Relaxed structures from a DFT study of these cases:
- the reaction Zr(Me2amd)* + F* + H(Me2amd)(g) → Zr(Me2amd)2* + HF(g) (Me2amd = N,N'-dimethylacetamidinate) at a top Zr atom (originally bonded to 6 F) on β-ZrF4(100)
- the reaction Zr(Me2amd)2* + 2 F* → Zr vacancy + ZrF2(Me2amd)2(g) (Me2amd = N,N'-dimethylacetamidinate) at a top Zr atom (originally bonded to 6 F) on β-ZrF4(100)
- the reaction Zr* + 4 F* → Zr vacancy + ZrF4(g) at a top Zr atom (originally bonded to 6 F) on β-ZrF4(100)
- the reaction Zr* + 4 F* + 2 H(Me2amd)(g) → Zr vacancy + ZrF2(Me2amd)2(g) + 2 HF(g) (Me2amd = N,N'-dimethylacetamidinate) at a top Zr atom (originally bonded to 6 F) on β-ZrF4(100)
- the etch reaction ZrF4(s) + 2 H(Me2amd)(g) → ZrF2(Me2amd)2(g) + 2 HF(g) (Me2amd = N,N'-dimethylacetamidinate) of bulk ZrF4 (C2/c)
- a top Zr atom (originally bonded to 6 F) carrying 1 Me2amd (the surface has 1 F fewer; Me2amd = N,N'-dimethylacetamidinate) on β-ZrF4(100)
- a top Zr atom (originally bonded to 6 F) carrying 2 Me2amd (the surface has 2 F fewer; Me2amd = N,N'-dimethylacetamidinate) on β-ZrF4(100)

They can include metastable forms and reference structures, such as a clean host or a free molecule. Learned potentials proposed many of the starting structures, and made any amorphous part.

A slab (C8F126H18N4Zr32), relaxed in r2SCAN+rVV10 with the first 54 atoms held:
188
Lattice="12.5928 0 0 3.1541 12.1914 0 0 0 32.5" pbc="T T F"
F 8.293 0.229 6.013
F 3.203 1.425 6
F 3.574 6.325 6.014
F 11.076 7.521 6
F 10.513 4.226 6.604
F 6.764 6.041 6.618
F 5.794 10.322 6.604
F 14.638 12.137 6.618
F 1.495 4.386 6.896
F 9.369 10.482 6.896
F 5.878 0.895 7.079
F 13.751 6.991 7.079
F 4.005 3.724 7.285
F 11.879 9.819 7.285
Zr 4.113 1.719 7.613
Zr 2.83 5.574 7.57
Zr 11.987 7.815 7.613
Zr 10.704 11.67 7.57
F 10.845 2.102 8.087
F 6.126 8.197 8.088
F 8.74 5.354 8.188
F 4.021 11.45 8.188
F 11.486 5.972 8.32
F 6.767 12.068 8.32
F 4.787 5.819 8.4
F 12.66 11.915 8.4
Zr 11.532 0.152 8.48
Zr 10.416 4.125 8.471
Zr 6.812 6.248 8.48
Zr 5.697 10.221 8.471
F 7.436 0.999 9.049
F 2.662 2.151 9
F 2.717 7.094 9.049
F 10.536 8.247 9.001
F 0.376 1.393 9.327
F 5.309 2.244 9.284
F 8.855 3.015 9.265
F 12.305 3.808 9.312
F 6.688 4.335 9.289
F 8.249 7.488 9.327
F 13.182 8.34 9.285
F 4.135 9.111 9.265
F 7.586 9.904 9.312
F 14.561 10.431 9.289
F 2.225 4.56 9.396
F 10.1 10.656 9.396
F 10.72 0.757 10.428
Zr 7.088 2.545 10.386
Zr 1.327 2.974 10.4
F 10.132 5.055 10.414
F 6.001 6.853 10.428
Zr 2.369 8.641 10.386
Zr 9.201 9.069 10.4
F 5.413 11.15 10.414
F 6.192 0.964 11.441
F 14.075 7.043 11.428
F 1.834 1.191 11.463
F 8.636 1.632 11.482
F 3.096 3.353 11.485
F 8.034 4.043 11.461
F 9.717 7.293 11.458
F 3.917 7.729 11.498
F 10.963 9.449 11.491
F 13.492 9.576 11.538
F 3.312 10.136 11.484
F 8.671 10.756 11.522
F 12.286 2.457 11.561
F 5.617 3.471 11.561
F 13.4 4.638 11.553
F 7.57 8.553 11.564
Zr 9.383 5.398 12.339
F 7.494 6.182 12.328
F 12.218 0.086 12.364
Zr 10.61 1.466 12.356
F 10.294 3.488 12.371
Zr 5.884 7.552 12.37
F 5.584 9.576 12.371
Zr 4.667 11.475 12.357
F 12.97 11.786 12.745
F 5.088 5.681 12.793
F 11.382 5.683 12.789
F 6.669 11.782 12.797
F 12.459 7.881 13.136
F 10.574 11.291 13.127
F 4.595 1.784 13.196
Zr 4.282 3.801 13.175
F 2.695 5.188 13.174
Zr 13.4 5.992 13.159
Zr 12.187 9.918 13.166
Zr 8.691 12.089 13.151
F 6.913 1.286 13.942
F 2.168 7.401 13.919
F 1.48 0.606 13.997
F 9.303 1.8 13.957
F 2.585 2.816 13.98
F 6.231 3.668 14.049
F 8.623 4.347 13.999
F 9.354 6.755 13.993
F 4.606 7.899 14.011
F 7.109 7.912 14.049
F 10.538 8.957 14.03
F 14.089 9.742 14.043
F 8.375 10.148 13.964
F 11.804 1.855 14.068
F 13.076 4.075 14.065
F 3.978 10.376 14.075
F 4.96 0.179 15.133
Zr 0.949 2.283 15.144
Zr 7.827 2.735 15.085
F 4.125 4.42 15.15
F 12.739 6.305 15.106
Zr 8.852 8.465 15.109
Zr 3.085 8.808 15.149
F 12.043 10.705 15.109
F 3.376 6.816 16.045
F 9.58 3.223 16.064
F 8.261 0.964 16.169
F 2.73 1.446 16.178
F 6.076 2.301 16.216
F 10.493 7.587 16.184
F 7.28 9.282 16.155
F 0.254 0.759 16.325
F 1.855 3.789 16.326
F 13.957 8.25 16.263
F 9.736 10.031 16.255
F 15.169 10.385 16.334
F 12.112 3.132 16.4
F 7.407 4.322 16.441
F 8.102 6.973 16.417
F 4.711 8.816 16.477
Zr 12.337 7.202 17.034
Zr 4.577 1.175 17.061
Zr 3.275 5.07 17.054
F 5.337 5.522 17.131
Zr 11.274 11.238 17.058
F 11.372 5.384 17.172
F 11.978 9.27 17.323
F 6.946 11.506 17.28
F 13.257 11.742 17.316
F 6.322 0.068 17.449
F 4.598 11.014 17.446
F 4.075 3.193 17.497
F 14 5.968 17.454
Zr 10.625 3.513 17.902
Zr 7.217 5.776 17.852
Zr 6.128 9.725 17.897
Zr 15.31 11.783 18.039
F 9.122 5.212 18.224
F 11.413 1.614 18.256
F 6.316 7.604 18.283
H 3.245 8.283 18.26
F 9.014 2.669 18.546
F 7.854 9.578 18.759
H 1.001 2.259 18.852
F 3.447 5.382 18.919
F 12.183 7.239 18.927
F 4.437 1.166 18.962
F 11.258 11.148 18.953
C 2.752 8.57 19.188
N 15.011 9.972 19.15
H 14.469 7.927 19.31
N 1.218 0.273 19.467
F 11.469 4.019 19.535
F 6.779 5.187 19.59
C 1.242 1.709 19.762
N 5.426 10.396 19.843
H 3.444 8.337 20.007
N 14.185 11.823 19.98
H 2.227 2.04 20.086
C 14.193 10.518 20.081
H 9.227 0.698 20.179
C 5.147 11.682 20.197
H 13.089 1.993 20.51
H 6.008 8.494 20.507
H 12.719 9.049 20.465
C 10.168 0.529 20.706
H 10.666 1.494 20.81
C 5.969 9.516 20.888
C 13.402 9.687 21.031
H 3.568 0.524 21.184
H 6.983 9.786 21.192
C 2.62 0.047 21.449
H 14.062 9.026 21.598
H 9.945 0.153 21.707
H 12.821 10.296 21.716
H 5.314 9.501 21.763
H 1.982 0.796 21.912
H 5.988 11.466 22.179

A slab (C8F126H18N4Zr32), relaxed in r2SCAN+rVV10 with the first 54 atoms held:
188
Lattice="12.5928 0 0 3.1541 12.1914 0 0 0 32.5" pbc="T T F"
F 8.293 0.229 6.013
F 3.203 1.425 6
F 3.574 6.325 6.014
F 11.076 7.521 6
F 10.513 4.226 6.604
F 6.764 6.041 6.618
F 5.794 10.322 6.604
F 14.638 12.137 6.618
F 1.495 4.386 6.896
F 9.369 10.482 6.896
F 5.878 0.895 7.079
F 13.751 6.991 7.079
F 4.005 3.724 7.285
F 11.879 9.819 7.285
Zr 4.113 1.719 7.613
Zr 2.83 5.574 7.57
Zr 11.987 7.815 7.613
Zr 10.704 11.67 7.57
F 10.845 2.102 8.087
F 6.126 8.197 8.088
F 8.74 5.354 8.188
F 4.021 11.45 8.188
F 11.486 5.972 8.32
F 6.767 12.068 8.32
F 4.787 5.819 8.4
F 12.66 11.915 8.4
Zr 11.532 0.152 8.48
Zr 10.416 4.125 8.471
Zr 6.812 6.248 8.48
Zr 5.697 10.221 8.471
F 7.436 0.999 9.049
F 2.662 2.151 9
F 2.717 7.094 9.049
F 10.536 8.247 9.001
F 0.376 1.393 9.327
F 5.309 2.244 9.284
F 8.855 3.015 9.265
F 12.305 3.808 9.312
F 6.688 4.335 9.289
F 8.249 7.488 9.327
F 13.182 8.34 9.285
F 4.135 9.111 9.265
F 7.586 9.904 9.312
F 14.561 10.431 9.289
F 2.225 4.56 9.396
F 10.1 10.656 9.396
F 10.72 0.757 10.428
Zr 7.088 2.545 10.386
Zr 1.327 2.974 10.4
F 10.132 5.055 10.414
F 6.001 6.853 10.428
Zr 2.369 8.641 10.386
Zr 9.201 9.069 10.4
F 5.413 11.15 10.414
F 6.19 0.96 11.432
F 14.076 7.046 11.435
F 1.833 1.191 11.465
F 8.636 1.632 11.483
F 3.097 3.351 11.483
F 8.036 4.041 11.46
F 9.718 7.295 11.457
F 3.917 7.729 11.499
F 10.966 9.454 11.489
F 13.494 9.577 11.54
F 3.312 10.137 11.483
F 8.672 10.753 11.523
F 12.284 2.457 11.562
F 5.621 3.471 11.566
F 13.4 4.637 11.554
F 7.568 8.553 11.562
Zr 9.383 5.397 12.336
F 7.495 6.181 12.321
F 12.217 0.087 12.364
Zr 10.61 1.466 12.358
F 10.295 3.489 12.377
Zr 5.883 7.551 12.37
F 5.582 9.575 12.371
Zr 4.666 11.476 12.357
F 12.972 11.787 12.749
F 5.088 5.682 12.794
F 11.385 5.686 12.782
F 6.668 11.782 12.798
F 12.466 7.885 13.146
F 10.576 11.295 13.135
Zr 8.693 12.091 13.144
F 4.59 1.784 13.185
Zr 4.278 3.802 13.176
F 2.696 5.189 13.161
Zr 13.4 5.99 13.164
Zr 12.188 9.919 13.166
F 6.915 1.304 13.917
F 2.171 7.388 13.943
F 1.477 0.607 14
F 9.304 1.799 13.96
F 2.587 2.82 13.99
F 8.611 4.345 13.996
F 9.361 6.747 13.987
F 4.604 7.903 14.017
F 7.112 7.906 14.041
F 10.531 8.957 14.01
F 14.099 9.745 14.044
F 8.368 10.152 13.969
F 11.805 1.852 14.073
F 6.216 3.676 14.063
F 13.08 4.077 14.073
F 3.979 10.382 14.074
F 4.981 0.196 15.121
Zr 7.82 2.735 15.083
F 4.113 4.448 15.15
F 12.732 6.306 15.109
Zr 8.857 8.459 15.099
F 12.044 10.685 15.113
Zr 0.946 2.275 15.157
Zr 3.086 8.819 15.154
F 9.579 3.217 16.057
F 3.397 6.85 16.089
F 8.246 0.953 16.161
F 2.731 1.449 16.165
F 6.074 2.299 16.217
F 10.503 7.599 16.172
F 7.3 9.231 16.166
F 9.735 10.038 16.247
F 1.856 3.784 16.341
F 13.949 8.268 16.262
F 0.257 0.764 16.358
F 12.104 3.135 16.399
F 8.129 6.934 16.389
F 15.202 10.393 16.359
F 7.408 4.31 16.454
F 4.725 8.885 16.466
Zr 12.337 7.209 17.032
Zr 4.568 1.171 17.053
Zr 3.276 5.073 17.056
F 5.342 5.518 17.148
Zr 11.264 11.237 17.061
F 11.365 5.389 17.16
F 6.943 11.485 17.165
F 11.968 9.27 17.343
F 13.252 11.727 17.302
F 13.999 5.973 17.444
F 6.305 0.076 17.469
F 4.084 3.192 17.501
F 4.609 11.087 17.55
Zr 7.227 5.786 17.847
Zr 10.626 3.522 17.889
Zr 6.136 9.747 17.888
Zr 15.281 11.763 18.09
F 9.131 5.213 18.228
F 6.351 7.628 18.245
F 11.396 1.605 18.256
H 3.27 8.272 18.264
F 9.009 2.682 18.537
F 7.864 9.644 18.752
F 4.294 1.1 18.938
F 3.441 5.381 18.923
F 12.165 7.222 18.925
F 11.242 11.163 18.955
N 14.952 9.923 19.14
H 14.444 7.867 19.232
C 2.72 8.527 19.169
F 11.495 4.002 19.515
F 6.8 5.268 19.612
N 1.084 0.084 19.729
H 12.721 1.949 19.859
N 5.388 10.212 19.859
H 3.371 8.292 20.018
N 14.059 11.745 19.97
H 9.636 1.192 20.096
H 1.867 2.015 20.13
C 14.131 10.443 20.081
C 0.962 1.426 20.309
C 5.117 11.475 20.304
H 5.781 8.262 20.512
H 12.663 8.986 20.553
C 10.037 0.411 20.739
C 5.932 9.282 20.864
H 7.004 9.413 21.035
C 13.414 9.589 21.07
H 12.343 12.063 21.161
H 3.11 0.776 21.304
H 0.784 1.394 21.386
H 10.593 0.898 21.548
H 14.113 8.893 21.538
C 5.876 11.972 21.508
H 5.401 9.376 21.813
H 12.928 10.181 21.838
H 6.713 11.328 21.751
H 5.226 12.047 22.383

A slab (C8F126H18N4Zr32), relaxed in r2SCAN+rVV10 with the first 54 atoms held:
188
Lattice="12.5928 0 0 3.1541 12.1914 0 0 0 32.5" pbc="T T F"
F 8.293 0.229 6.013
F 3.203 1.425 6
F 3.574 6.325 6.014
F 11.076 7.521 6
F 10.513 4.226 6.604
F 6.764 6.041 6.618
F 5.794 10.322 6.604
F 14.638 12.137 6.618
F 1.495 4.386 6.896
F 9.369 10.482 6.896
F 5.878 0.895 7.079
F 13.751 6.991 7.079
F 4.005 3.724 7.285
F 11.879 9.819 7.285
Zr 4.113 1.719 7.613
Zr 2.83 5.574 7.57
Zr 11.987 7.815 7.613
Zr 10.704 11.67 7.57
F 10.845 2.102 8.087
F 6.126 8.197 8.088
F 8.74 5.354 8.188
F 4.021 11.45 8.188
F 11.486 5.972 8.32
F 6.767 12.068 8.32
F 4.787 5.819 8.4
F 12.66 11.915 8.4
Zr 11.532 0.152 8.48
Zr 10.416 4.125 8.471
Zr 6.812 6.248 8.48
Zr 5.697 10.221 8.471
F 7.436 0.999 9.049
F 2.662 2.151 9
F 2.717 7.094 9.049
F 10.536 8.247 9.001
F 0.376 1.393 9.327
F 5.309 2.244 9.284
F 8.855 3.015 9.265
F 12.305 3.808 9.312
F 6.688 4.335 9.289
F 8.249 7.488 9.327
F 13.182 8.34 9.285
F 4.135 9.111 9.265
F 7.586 9.904 9.312
F 14.561 10.431 9.289
F 2.225 4.56 9.396
F 10.1 10.656 9.396
F 10.72 0.757 10.428
Zr 7.088 2.545 10.386
Zr 1.327 2.974 10.4
F 10.132 5.055 10.414
F 6.001 6.853 10.428
Zr 2.369 8.641 10.386
Zr 9.201 9.069 10.4
F 5.413 11.15 10.414
F 6.222 0.946 11.446
F 8.028 4.074 11.439
F 1.824 1.186 11.47
F 8.645 1.659 11.487
F 3.094 3.316 11.483
F 13.38 4.639 11.536
F 14.086 7.061 11.456
F 9.717 7.295 11.453
F 3.921 7.731 11.494
F 10.965 9.456 11.481
F 13.473 9.595 11.498
F 3.304 10.141 11.485
F 8.676 10.748 11.545
F 12.283 2.456 11.569
F 5.626 3.459 11.57
F 7.577 8.55 11.571
Zr 9.382 5.399 12.327
F 5.58 9.571 12.343
F 12.215 0.087 12.382
Zr 10.621 1.47 12.365
F 10.298 3.496 12.392
F 7.493 6.207 12.379
Zr 5.877 7.553 12.376
Zr 4.667 11.479 12.359
F 12.962 11.792 12.729
F 5.09 5.671 12.761
F 11.38 5.698 12.768
F 6.664 11.768 12.809
F 4.59 1.772 13.145
F 2.688 5.16 13.077
Zr 12.206 9.913 13.138
Zr 4.265 3.8 13.177
Zr 13.395 5.963 13.178
F 12.505 7.89 13.157
F 10.572 11.275 13.17
Zr 8.689 12.094 13.155
F 14.178 9.725 13.932
F 1.476 0.626 14.025
F 6.898 1.273 13.974
F 9.294 1.799 13.95
F 8.571 4.345 13.963
F 9.368 6.741 13.989
F 2.172 7.283 14.024
F 4.593 7.881 14
F 10.539 8.918 13.966
F 8.36 10.175 14.023
F 11.798 1.832 14.111
F 2.648 2.822 14.086
F 6.176 3.644 14.09
F 13.099 4.045 14.064
F 7.103 8.01 14.086
F 4.03 10.398 14.063
F 4.874 0.218 15.128
Zr 7.836 2.746 15.081
F 4.105 4.639 15.103
F 12.656 6.277 15.101
Zr 8.897 8.457 15.078
Zr 3.068 8.851 15.135
F 12.151 10.643 15.081
Zr 0.929 2.242 15.238
F 9.591 3.294 16.01
F 13.843 8.306 16.141
F 9.87 10.056 16.135
F 8.308 0.99 16.174
F 2.718 1.46 16.247
F 6.129 2.295 16.242
F 10.452 7.584 16.22
F 1.866 3.853 16.29
F 8.03 6.934 16.268
F 3.416 7.032 16.252
F 4.917 8.97 16.325
F 12.095 3.124 16.444
F 7.392 4.35 16.411
F 2.719 10.299 16.376
F 0.295 0.761 16.515
F 7.574 9.329 16.468
Zr 4.599 1.209 17.044
Zr 3.282 5.135 17.023
Zr 12.332 7.226 17.024
Zr 11.362 11.255 17.028
F 5.333 5.644 17.147
F 11.411 5.382 17.156
F 6.285 0.019 17.343
F 6.818 11.534 17.339
F 13.294 11.72 17.316
F 4.146 3.251 17.375
F 14.015 6.032 17.422
F 11.957 9.267 17.379
Zr 7.243 5.787 17.825
Zr 6.098 9.728 17.819
Zr 10.531 3.617 17.905
F 4.443 10.762 18.093
F 9.179 5.447 18.184
F 11.094 1.712 18.29
H 0.983 3.041 18.291
F 6.543 7.7 18.278
H 2.558 8.332 18.287
F 8.773 2.974 18.437
Zr 15.284 12.022 18.532
F 4.502 1.216 18.938
F 3.423 5.316 18.906
F 12.158 7.202 18.916
F 11.14 11.179 18.912
C 1.383 2.637 19.218
H 2.472 2.744 19.195
C 2.415 8.71 19.301
N 14.55 10.069 19.256
N 0.978 1.257 19.353
F 11.243 4.104 19.602
F 6.779 5.199 19.553
F 6.586 9.891 19.645
H 14.311 8.041 19.811
H 3.383 8.624 19.817
H 1 3.265 20.028
C 13.697 10.608 20.124
N 13.758 11.935 20.068
H 8.829 0.872 20.229
C 1.332 0.574 20.461
H 12.454 8.925 20.529
N 3.886 11.61 20.504
C 9.747 0.655 20.783
H 10.278 1.597 20.927
H 3.2 1.44 20.975
C 12.802 9.827 21.03
H 11.937 10.419 21.316
C 2.281 1.125 21.473
H 4.866 10.024 21.493
H 3.107 10.058 21.63
C 3.998 10.685 21.598
H 9.476 0.269 21.769
H 13.336 9.529 21.937
H 1.853 2.008 21.952
H 2.529 0.392 22.236
H 4.07 11.191 22.566

A slab (C8F126H18N4Zr32), relaxed in r2SCAN+rVV10 with the first 54 atoms held:
188
Lattice="12.5928 0 0 3.1541 12.1914 0 0 0 32.5" pbc="T T F"
F 8.293 0.229 6.013
F 3.203 1.425 6
F 3.574 6.325 6.014
F 11.076 7.521 6
F 10.513 4.226 6.604
F 6.764 6.041 6.618
F 5.794 10.322 6.604
F 14.638 12.137 6.618
F 1.495 4.386 6.896
F 9.369 10.482 6.896
F 5.878 0.895 7.079
F 13.751 6.991 7.079
F 4.005 3.724 7.285
F 11.879 9.819 7.285
Zr 4.113 1.719 7.613
Zr 2.83 5.574 7.57
Zr 11.987 7.815 7.613
Zr 10.704 11.67 7.57
F 10.845 2.102 8.087
F 6.126 8.197 8.088
F 8.74 5.354 8.188
F 4.021 11.45 8.188
F 11.486 5.972 8.32
F 6.767 12.068 8.32
F 4.787 5.819 8.4
F 12.66 11.915 8.4
Zr 11.532 0.152 8.48
Zr 10.416 4.125 8.471
Zr 6.812 6.248 8.48
Zr 5.697 10.221 8.471
F 7.436 0.999 9.049
F 2.662 2.151 9
F 2.717 7.094 9.049
F 10.536 8.247 9.001
F 0.376 1.393 9.327
F 5.309 2.244 9.284
F 8.855 3.015 9.265
F 12.305 3.808 9.312
F 6.688 4.335 9.289
F 8.249 7.488 9.327
F 13.182 8.34 9.285
F 4.135 9.111 9.265
F 7.586 9.904 9.312
F 14.561 10.431 9.289
F 2.225 4.56 9.396
F 10.1 10.656 9.396
F 10.72 0.757 10.428
Zr 7.088 2.545 10.386
Zr 1.327 2.974 10.4
F 10.132 5.055 10.414
F 6.001 6.853 10.428
Zr 2.369 8.641 10.386
Zr 9.201 9.069 10.4
F 5.413 11.15 10.414
F 6.212 0.95 11.435
F 14.1 7.048 11.449
F 9.711 7.288 11.439
F 1.825 1.189 11.463
F 8.642 1.649 11.495
F 3.088 3.324 11.504
F 8.026 4.06 11.458
F 13.391 4.638 11.543
F 3.923 7.738 11.478
F 10.952 9.441 11.513
F 13.49 9.587 11.538
F 3.309 10.149 11.465
F 8.671 10.751 11.53
F 12.28 2.462 11.562
F 5.619 3.465 11.561
F 7.564 8.557 11.564
Zr 9.383 5.397 12.333
F 12.215 0.096 12.368
Zr 10.614 1.468 12.364
F 10.289 3.49 12.384
F 7.494 6.2 12.37
Zr 5.874 7.558 12.374
F 5.572 9.583 12.384
Zr 4.663 11.478 12.351
F 5.09 5.675 12.746
F 12.961 11.791 12.745
F 11.389 5.676 12.767
F 6.67 11.777 12.793
F 2.693 5.169 13.111
F 12.488 7.884 13.112
Zr 8.693 12.087 13.147
F 4.609 1.781 13.162
Zr 4.29 3.811 13.181
Zr 13.404 5.983 13.162
Zr 12.194 9.914 13.172
F 10.566 11.262 13.156
F 6.934 1.277 13.936
F 9.391 6.777 13.947
F 1.5 0.633 14.001
F 9.327 1.813 13.986
F 8.611 4.353 14.011
F 2.161 7.318 14.038
F 4.544 7.882 13.966
F 14.108 9.734 14.046
F 8.38 10.124 13.994
F 3.908 10.431 14.032
F 11.823 1.849 14.084
F 2.681 2.827 14.107
F 6.205 3.66 14.072
F 13.117 4.047 14.079
F 7.073 7.977 14.072
F 10.601 8.931 14.108
F 4.918 0.169 15.1
Zr 7.831 2.74 15.101
F 4.143 4.664 15.109
F 12.641 6.311 15.067
Zr 8.851 8.422 15.109
F 12.099 10.747 15.106
Zr 0.962 2.252 15.184
Zr 3.087 8.856 15.176
F 9.556 3.262 16.134
F 4.927 9.201 16.087
F 8.298 0.974 16.194
F 6.081 2.202 16.168
F 8.023 6.763 16.157
F 13.883 8.295 16.201
F 9.768 10.083 16.202
F 2.657 1.402 16.251
F 1.869 3.841 16.308
F 3.469 7.061 16.265
F 10.384 7.568 16.286
F 0.202 0.722 16.398
F 12.109 3.054 16.438
F 7.298 4.246 16.474
F 7.485 9.15 16.456
F 2.673 10.304 16.559
Zr 4.555 1.129 17.041
Zr 3.307 5.135 17.032
Zr 12.313 7.21 16.994
Zr 11.272 11.253 17.027
F 11.425 5.351 17.056
F 6.973 11.431 17.232
F 4.137 3.224 17.305
F 5.331 5.729 17.265
F 11.931 9.27 17.284
F 13.305 11.723 17.345
F 14.022 6.035 17.396
F 6.313 0.06 17.463
Zr 10.711 3.56 17.93
Zr 7.282 5.759 17.858
Zr 6.017 9.618 17.893
F 4.642 11.165 17.887
F 9.164 5.157 18.146
Zr 15.234 11.827 18.232
H 1.505 2.078 18.329
F 7.052 7.672 18.433
F 9.25 2.498 18.586
F 4.604 8.518 18.598
H 13.353 3.617 18.777
F 4.327 1.216 18.921
N 12.068 1.89 18.88
F 3.323 5.137 18.923
F 12.049 7.147 18.865
F 11.234 11.123 18.917
C 0.796 2.549 19.012
H 2.16 8.105 19.032
H 13.282 9.114 19.081
F 6.805 4.966 19.507
N 15.006 10.143 19.52
F 11.217 4.402 19.574
C 14.241 8.925 19.55
F 6.733 10.099 19.594
N 10.717 0.44 19.87
H 1.203 2.457 20.016
C 11.434 1.495 20.06
H 2.583 0.337 20.208
N 3.828 11.665 20.234
C 3.373 10.445 20.411
H 14.026 8.595 20.57
H 12.629 11.153 20.634
C 4.988 12.182 20.922
C 13.143 12.044 20.973
H 12.24 3.043 21.326
H 3.422 8.506 21.329
H 4.961 9.36 21.316
H 9.243 0.555 21.353
C 11.568 2.194 21.367
C 3.884 9.482 21.437
H 1.562 0.841 21.558
H 5.467 11.432 21.552
H 10.581 2.562 21.659
H 13.822 11.78 21.793
H 11.891 1.486 22.134
H 3.701 9.86 22.445

A slab (C8F126H18N4Zr32), relaxed in r2SCAN+rVV10 with the first 54 atoms held:
188
Lattice="12.5928 0 0 3.1541 12.1914 0 0 0 32.5" pbc="T T F"
F 8.293 0.229 6.013
F 3.203 1.425 6
F 3.574 6.325 6.014
F 11.076 7.521 6
F 10.513 4.226 6.604
F 6.764 6.041 6.618
F 5.794 10.322 6.604
F 14.638 12.137 6.618
F 1.495 4.386 6.896
F 9.369 10.482 6.896
F 5.878 0.895 7.079
F 13.751 6.991 7.079
F 4.005 3.724 7.285
F 11.879 9.819 7.285
Zr 4.113 1.719 7.613
Zr 2.83 5.574 7.57
Zr 11.987 7.815 7.613
Zr 10.704 11.67 7.57
F 10.845 2.102 8.087
F 6.126 8.197 8.088
F 8.74 5.354 8.188
F 4.021 11.45 8.188
F 11.486 5.972 8.32
F 6.767 12.068 8.32
F 4.787 5.819 8.4
F 12.66 11.915 8.4
Zr 11.532 0.152 8.48
Zr 10.416 4.125 8.471
Zr 6.812 6.248 8.48
Zr 5.697 10.221 8.471
F 7.436 0.999 9.049
F 2.662 2.151 9
F 2.717 7.094 9.049
F 10.536 8.247 9.001
F 0.376 1.393 9.327
F 5.309 2.244 9.284
F 8.855 3.015 9.265
F 12.305 3.808 9.312
F 6.688 4.335 9.289
F 8.249 7.488 9.327
F 13.182 8.34 9.285
F 4.135 9.111 9.265
F 7.586 9.904 9.312
F 14.561 10.431 9.289
F 2.225 4.56 9.396
F 10.1 10.656 9.396
F 10.72 0.757 10.428
Zr 7.088 2.545 10.386
Zr 1.327 2.974 10.4
F 10.132 5.055 10.414
F 6.001 6.853 10.428
Zr 2.369 8.641 10.386
Zr 9.201 9.069 10.4
F 5.413 11.15 10.414
F 6.186 0.959 11.425
F 14.081 7.051 11.436
F 9.712 7.283 11.441
F 1.835 1.196 11.46
F 8.633 1.636 11.503
F 3.104 3.353 11.481
F 8.031 4.041 11.477
F 13.408 4.641 11.549
F 3.917 7.726 11.498
F 10.959 9.441 11.498
F 13.492 9.586 11.54
F 3.314 10.13 11.482
F 8.665 10.749 11.52
F 12.279 2.46 11.556
F 5.619 3.471 11.561
F 7.57 8.547 11.56
F 12.214 0.08 12.342
Zr 9.386 5.393 12.341
Zr 10.61 1.463 12.361
F 10.291 3.486 12.382
F 7.494 6.18 12.356
Zr 5.879 7.557 12.369
F 5.582 9.579 12.36
Zr 4.666 11.48 12.352
F 5.096 5.686 12.791
F 11.394 5.686 12.765
F 6.67 11.786 12.788
F 12.962 11.797 12.767
F 2.709 5.209 13.141
F 12.476 7.887 13.135
F 10.567 11.276 13.126
Zr 8.691 12.085 13.136
F 4.599 1.79 13.198
Zr 4.283 3.811 13.174
Zr 13.409 5.998 13.16
Zr 12.188 9.914 13.171
F 6.94 1.295 13.896
F 9.382 6.756 13.945
F 1.482 0.624 13.984
F 9.339 1.821 14.02
F 11.824 1.834 14.043
F 2.593 2.861 13.979
F 6.232 3.67 14.049
F 2.163 7.386 13.981
F 4.593 7.911 14.016
F 7.088 7.96 14.041
F 10.548 8.933 14.045
F 14.114 9.762 14.047
F 8.368 10.136 13.981
F 13.083 4.098 14.053
F 8.665 4.33 14.066
F 3.99 10.397 14.064
F 4.985 0.17 15.096
Zr 0.947 2.295 15.146
Zr 7.805 2.719 15.092
F 4.138 4.51 15.149
F 12.701 6.328 15.108
Zr 8.84 8.425 15.099
F 12.025 10.674 15.101
Zr 3.103 8.849 15.17
F 2.719 1.527 16.107
F 3.402 6.918 16.141
F 8.205 0.907 16.177
F 6.052 2.227 16.179
F 8.051 6.789 16.155
F 10.454 7.526 16.219
F 13.917 8.345 16.237
F 9.732 10.004 16.24
F 9.433 3.119 16.345
F 12.048 3.116 16.275
F 1.831 3.857 16.325
F 7.399 9.169 16.345
F 0.306 0.782 16.393
F 7.281 4.277 16.441
F 2.719 10.425 16.387
F 4.786 8.97 16.454
Zr 4.513 1.127 17.02
Zr 12.344 7.245 17.009
Zr 11.214 11.213 17.048
F 6.726 11.509 16.989
Zr 3.289 5.09 17.062
F 11.545 5.343 17.221
F 13.229 11.544 17.224
F 5.303 5.677 17.288
F 4.114 3.199 17.432
F 11.909 9.257 17.354
F 6.217 0.012 17.461
F 14.029 6.069 17.464
Zr 7.291 5.766 17.825
F 10.912 1.508 17.916
Zr 10.738 3.544 17.949
Zr 6.125 9.742 17.978
F 4.547 11.124 17.996
F 9.237 5.314 18.062
Zr 15.159 11.886 18.094
F 6.833 7.654 18.317
H 3.009 8.319 18.263
F 4.191 1.076 18.892
F 12.011 7.255 18.898
F 11.235 11.228 18.943
F 3.3 5.196 18.963
F 7.684 10.171 18.988
H 14.107 8.018 19.168
C 2.447 8.587 19.156
N 14.81 10.009 19.176
F 9.452 3.168 19.319
N 12.397 3.287 19.256
N 0.61 1.088 19.448
F 6.905 4.99 19.503
H 11.383 5.1 19.645
F 5.195 9.188 19.557
C 0.646 2.365 19.774
H 13.112 5.246 19.764
C 12.29 4.558 19.967
H 3.047 8.26 20.009
N 14.003 11.874 19.979
H 2.423 0.172 20.133
C 13.999 10.56 20.087
H 4.131 11.366 20.254
C 1.353 0.192 20.354
H 9.078 0.737 20.436
H 12.534 9.094 20.497
H 1.931 3.881 20.589
H 2.563 2.245 20.734
C 10.094 0.586 20.808
H 10.587 1.557 20.809
C 1.659 2.847 20.781
H 12.162 4.418 21.042
C 13.201 9.757 21.054
H 1.208 0.48 21.396
H 13.86 9.126 21.654
H 12.6 10.385 21.705
H 10.041 0.232 21.841
H 1.264 2.784 21.799
